Relaxed structures: R32 Ni3S2(10-11) on R-3m CaCN2(01-12)

6 cells of Ni3S2(10-11) on 5 of CaCN2(01-12), with [11-2-3] along [4-3-11]; the film is strained by +1.6% and +0.0% in the plane and −0.7% along its normal. The learned potential PET-MAD placed the film on the substrate, for up to three pairs of terminations. DFT then relaxed up to 6 Å on each side of the interface, with the rest of the substrate held and the rest of the film rigid, and the same atoms of each slab alone.

The interface (35 C, 35 Ca, 70 N, 54 Ni and 36 S atoms), relaxed in r2SCAN+rVV10:
230
Lattice="-7.3338 5.3789 0 -3.6669 -10.7578 0 0 0 44.8" pbc="T T F"
N -5.499 -9.076 7.073
N -9.165 -3.698 7.073
N -5.499 -3.697 7.073
N -1.832 -3.697 7.073
N -5.499 1.681 7.073
C -9.165 -4.857 7.437
C -5.498 -4.857 7.437
C -1.831 -4.857 7.437
C -5.498 0.521 7.437
C -1.831 0.521 7.437
Ca -7.33 -7.609 7.515
Ca -3.664 -7.609 7.515
Ca -7.33 -2.231 7.515
Ca -3.664 -2.231 7.515
Ca -7.33 3.148 7.515
N -9.164 -6.034 7.828
N -5.497 -6.034 7.828
N -9.164 -0.655 7.828
N -5.497 -0.655 7.828
N -1.83 -0.655 7.828
N -7.334 -7.792 9.915
N -3.667 -7.792 9.915
N -7.334 -2.413 9.915
N -3.667 -2.413 9.915
N -7.334 2.966 9.915
Ca -9.166 -6.234 10.334
Ca -5.499 -6.234 10.334
Ca -9.165 -0.855 10.334
Ca -5.499 -0.855 10.334
Ca -1.832 -0.855 10.334
C -3.667 -8.927 10.375
C -7.334 -3.548 10.375
C -3.667 -3.548 10.375
C -7.334 1.831 10.375
C -3.667 1.831 10.375
N -3.666 -10.062 10.837
N -7.333 -4.683 10.837
N -3.666 -4.683 10.837
N -7.333 0.696 10.837
N -3.666 0.696 10.837
N -9.167 -6.558 12.795
N -5.5 -6.558 12.795
N -9.167 -1.179 12.795
N -5.5 -1.179 12.795
N -1.833 -1.179 12.795
Ca -3.667 -10.379 13.279
C -5.5 -7.689 13.279
Ca -7.334 -5 13.279
Ca -3.667 -5 13.279
C -9.167 -2.31 13.279
C -5.5 -2.31 13.279
C -1.834 -2.31 13.279
Ca -7.334 0.379 13.279
Ca -3.667 0.379 13.279
C -5.5 3.069 13.279
N -5.5 -8.82 13.763
N -9.167 -3.441 13.763
N -5.5 -3.441 13.763
N -1.834 -3.441 13.763
N -5.5 1.938 13.763
N -3.667 -10.687 15.714
N -7.334 -5.308 15.714
N -3.667 -5.308 15.714
N -7.334 0.071 15.714
N -3.667 0.071 15.714
Ca -5.5 -9.129 16.198
C -7.334 -6.439 16.198
C -3.667 -6.439 16.198
Ca -9.167 -3.75 16.198
Ca -5.5 -3.75 16.198
Ca -1.834 -3.75 16.198
C -7.334 -1.06 16.198
C -3.667 -1.06 16.198
Ca -5.5 1.629 16.198
C -7.334 4.319 16.198
N -7.334 -7.57 16.683
N -3.667 -7.57 16.683
N -7.334 -2.191 16.683
N -3.667 -2.191 16.683
N -7.334 3.188 16.683
N -9.167 -4.058 18.634
N -5.5 -4.058 18.634
N -1.833 -4.058 18.634
N -5.5 1.321 18.634
N -1.833 1.321 18.634
Ca -7.334 -7.879 19.118
Ca -3.667 -7.879 19.118
C -9.167 -5.189 19.118
C -5.5 -5.189 19.118
C -1.834 -5.189 19.118
Ca -7.334 -2.5 19.118
Ca -3.667 -2.5 19.118
C -5.5 0.19 19.118
C -1.833 0.19 19.118
Ca -7.334 2.879 19.118
N -9.167 -6.32 19.602
N -5.5 -6.32 19.602
N -9.167 -0.941 19.602
N -5.5 -0.941 19.602
N -1.833 -0.941 19.602
N -3.683 -2.786 21.544
N -3.663 -8.17 21.558
N -7.338 -2.813 21.564
N -7.326 2.581 21.556
N -3.68 2.565 21.584
C -3.688 -9.311 22.011
Ca -5.497 -6.623 22.013
C -7.314 -3.951 22.027
C -3.676 -3.917 22.018
Ca -9.165 -1.241 22.029
Ca -5.517 -1.245 22.047
Ca -1.842 -1.227 21.997
C -7.336 1.45 22.029
Ca -9.177 -6.6 22.054
C -3.68 1.431 22.055
N -3.715 -10.449 22.465
N -7.288 -5.088 22.489
N -3.669 -5.048 22.497
N -7.351 0.318 22.507
N -3.677 0.296 22.526
N -1.822 -1.457 24.389
N -5.495 -6.864 24.461
N -5.524 -1.675 24.525
N -9.146 -1.339 24.501
C -9.152 -2.571 24.617
N -5.568 3.931 24.565
N -9.164 -3.779 24.695
C -5.513 2.712 24.78
Ca -3.667 -10.627 24.918
C -5.516 -7.991 24.918
Ca -7.398 -5.33 24.934
Ca -3.638 -5.268 24.902
Ca -7.36 0.145 24.936
C -5.53 -2.796 25.014
C -1.883 -2.533 24.964
Ca -3.684 0.011 24.954
N -5.456 1.517 24.978
N -5.538 -9.137 25.384
N -5.527 -3.932 25.512
N -1.943 -3.601 25.58
Ni -2.08 1.501 27.352
Ni -5.307 -4.39 27.519
S -7.355 -7.682 27.64
Ni -1.708 -2.956 27.573
S -1.762 -0.679 27.636
Ni -3.512 -8.152 27.736
Ni -9.017 -6.29 27.743
S -3.593 -5.965 27.658
S -9.108 -4.125 27.7
S -5.446 -2.2 27.811
S -7.192 1.194 27.762
Ni -7.146 -0.914 27.898
Ni -5.459 -6.866 28.516
Ni -3.613 -10.485 28.596
Ni -3.557 -1.45 28.614
Ni -1.768 -5.139 28.698
Ni -7.237 -3.255 28.673
Ni -5.379 2.11 28.67
S -4.515 -8.644 29.631
S -6.266 -5.044 29.554
Ni -4.044 -5.047 29.629
S -2.624 -3.283 29.603
Ni -2.197 0.395 29.587
S -6.332 3.903 29.644
Ni -7.644 -6.839 29.704
Ni -9.511 -3.308 29.723
S -8.198 -1.522 29.714
S -4.431 0.344 29.657
Ni -7.694 2.103 29.688
Ni -5.761 -1.443 29.823
Ni -3.627 -8.18 31.631
Ni -9.12 -6.389 31.629
Ni -5.448 -4.603 31.617
Ni -1.788 -2.8 31.623
Ni -3.6 0.795 31.636
S -7.289 -7.731 31.686
S -3.641 -5.947 31.661
S -9.132 -4.174 31.697
S -5.447 -2.395 31.73
Ni -7.293 -1.007 31.654
S -1.802 -0.572 31.656
S -7.296 1.221 31.684
Ni -3.63 -10.46 32.655
Ni -5.464 -6.874 32.655
Ni -1.797 -5.081 32.655
Ni -7.297 -3.288 32.655
Ni -3.63 -1.495 32.655
Ni -5.464 2.091 32.655
S -4.541 -8.654 33.625
S -6.374 -5.068 33.625
S -2.707 -3.275 33.625
S -8.208 -1.482 33.625
S -4.541 0.311 33.625
S -6.374 3.897 33.625
Ni -7.746 -6.839 33.67
Ni -4.079 -5.046 33.67
Ni -9.579 -3.253 33.67
Ni -5.912 -1.461 33.67
Ni -2.246 0.333 33.67
Ni -7.746 2.126 33.67
Ni -3.708 -8.162 35.588
Ni -9.209 -6.369 35.588
Ni -5.542 -4.576 35.588
Ni -1.875 -2.783 35.588
Ni -7.375 -0.99 35.588
Ni -3.708 0.803 35.588
S -7.341 -7.725 35.661
S -3.674 -5.932 35.661
S -9.174 -4.139 35.661
S -5.507 -2.346 35.661
S -1.84 -0.553 35.661
S -7.341 1.24 35.661
Ni -3.642 -10.427 36.683
Ni -5.476 -6.841 36.683
Ni -1.809 -5.048 36.683
Ni -7.309 -3.255 36.683
Ni -3.642 -1.462 36.683
Ni -5.476 2.124 36.683
Ni -7.782 -6.652 37.525
Ni -4.115 -4.859 37.525
Ni -9.615 -3.066 37.525
Ni -5.948 -1.273 37.525
Ni -2.281 0.52 37.525
Ni -7.782 2.313 37.525
S -4.484 -8.623 37.661
S -6.318 -5.037 37.661
S -2.651 -3.244 37.661
S -8.151 -1.451 37.661
S -4.484 0.342 37.661
S -6.318 3.928 37.661

The strained slab of R32 Ni3S2(10-11) alone (54 Ni and 36 S atoms), relaxed in r2SCAN+rVV10:
90
Lattice="-7.3338 5.3789 0 -3.6669 -10.7578 0 0 0 23.04" pbc="T T F"
S -7.338 -7.683 6.499
S -3.671 -5.89 6.499
S -9.171 -4.097 6.5
S -5.504 -2.304 6.499
S -1.838 -0.511 6.499
S -7.338 1.282 6.499
Ni -3.508 -8.057 6.64
Ni -9.009 -6.264 6.64
Ni -5.342 -4.471 6.64
Ni -1.675 -2.678 6.64
Ni -7.175 -0.885 6.64
Ni -3.508 0.908 6.64
Ni -3.628 -10.434 7.494
Ni -5.461 -6.848 7.494
Ni -1.794 -5.055 7.494
Ni -7.295 -3.262 7.494
Ni -3.628 -1.469 7.494
Ni -5.461 2.117 7.494
S -4.518 -8.647 8.502
S -6.351 -5.061 8.502
S -2.684 -3.268 8.502
S -8.185 -1.475 8.502
S -4.518 0.317 8.502
S -6.351 3.904 8.502
Ni -7.684 -6.859 8.577
Ni -4.018 -5.066 8.577
Ni -9.518 -3.274 8.577
Ni -5.851 -1.48 8.577
Ni -2.184 0.312 8.577
Ni -7.685 2.106 8.577
Ni -3.645 -8.179 10.494
Ni -9.145 -6.386 10.494
Ni -5.478 -4.593 10.494
Ni -1.812 -2.8 10.494
Ni -7.312 -1.007 10.494
Ni -3.645 0.786 10.494
S -7.318 -7.748 10.55
S -3.652 -5.955 10.55
S -9.152 -4.162 10.55
S -5.485 -2.369 10.55
S -1.818 -0.576 10.55
S -7.318 1.217 10.55
Ni -3.656 -10.458 11.518
Ni -5.49 -6.873 11.518
Ni -1.823 -5.08 11.518
Ni -7.323 -3.287 11.518
Ni -3.656 -1.494 11.518
Ni -5.49 2.092 11.518
S -4.567 -8.653 12.488
Ni -7.772 -6.838 12.533
S -6.4 -5.067 12.488
Ni -4.105 -5.045 12.533
Ni -9.605 -3.252 12.533
S -2.733 -3.274 12.488
S -8.234 -1.481 12.488
Ni -5.938 -1.459 12.533
S -4.567 0.312 12.488
Ni -2.272 0.334 12.533
Ni -7.772 2.127 12.533
S -6.4 3.898 12.488
Ni -3.734 -8.16 14.451
S -7.367 -7.723 14.525
Ni -9.235 -6.367 14.451
S -3.7 -5.93 14.525
Ni -5.568 -4.574 14.451
S -9.2 -4.137 14.525
Ni -1.901 -2.782 14.451
S -5.533 -2.344 14.525
Ni -7.401 -0.989 14.451
S -1.866 -0.551 14.525
Ni -3.734 0.804 14.451
S -7.367 1.242 14.525
Ni -3.668 -10.426 15.546
Ni -5.502 -6.84 15.546
Ni -1.835 -5.047 15.546
Ni -7.335 -3.254 15.546
Ni -3.668 -1.461 15.546
Ni -5.501 2.125 15.546
Ni -7.808 -6.651 16.388
Ni -4.141 -4.858 16.388
Ni -9.641 -3.064 16.388
Ni -5.974 -1.272 16.388
Ni -2.307 0.521 16.388
Ni -7.808 2.314 16.388
S -4.51 -8.621 16.524
S -6.344 -5.035 16.524
S -2.677 -3.242 16.524
S -8.177 -1.449 16.524
S -4.51 0.344 16.524
S -6.344 3.93 16.524
